NbV7Pd (Imm2)

NbV7Pd was modelled from Nb8Pd (I4/mmm; itself a constructed crystal) by replacing 87.5% of the Nb by V in an ordered pattern.

How was it computed?
The geometry is from r2SCAN (VASP, 500 eV cutoff) under symmetry constraints. Values from PBEsol (VASP) and the machine-learned potential MACE-MPA-0 follow a separate relaxation.

Computing times, on virtual CPUs of a shared Intel Xeon server
Method | k-points | One run
r2SCAN (VASP) | 10×10×10 | 3.8 min on 8 CPUs
PBEsol (VASP) | 10×10×10 | 2.8 min on 6 CPUs
MACE-MPA-0 | n/a | under 1 s on 1 CPU
One run is the wall time to compute the 9-atom cell from scratch, at fixed geometry with those k-points, plus any analysis of its bands, orbitals and charges, which differs between methods.

The density of states is a broadened average over interpolated bands, and can be 20% or more from the value at the Fermi level itself.

What does the calculation predict?
Formation energy (eV/atom): r2SCAN gives −0.088, PBEsol gives −0.087, MACE-MPA-0 gives −0.054
Volume per atom (Å³): r2SCAN gives 13.95, PBEsol gives 13.61, MACE-MPA-0 gives 14.08
Bulk modulus (GPa): MACE-MPA-0 gives 181
Density of states within 0.4 eV of E_F (states/eV per atom): r2SCAN gives 1.03, PBEsol gives 1.06

It has no band gap in r2SCAN, and the states at the Fermi level are mainly V d.

What is known of its stability?
At 0 K, MACE-MPA-0 finds no imaginary vibration in a supercell of 18 atoms. Its r2SCAN energy of mixing from Nb8Pd and V8Pd in the I4/mmm structure is +16 meV/atom.

Where are the atoms?
The crystal is orthorhombic (Imm2). Its primitive cell in POSCAR format:
NbV7Pd
1.0
0 0 -3.0775
4.5151 -4.5163 -1.5388
-4.5151 -4.5163 1.5388
V Nb Pd
7 1 1
Direct
0.6716 0.9944 0.3375
0.3334 0.9856 0.6524
0.3334 0.3476 0.0144
0.6716 0.6625 0.0056
0.3317 0.6683 0.3317
0.9948 0.6766 0.6663
0.9948 0.3337 0.3234
0.6685 0.3315 0.6685
0.0003 0.9997 0.0003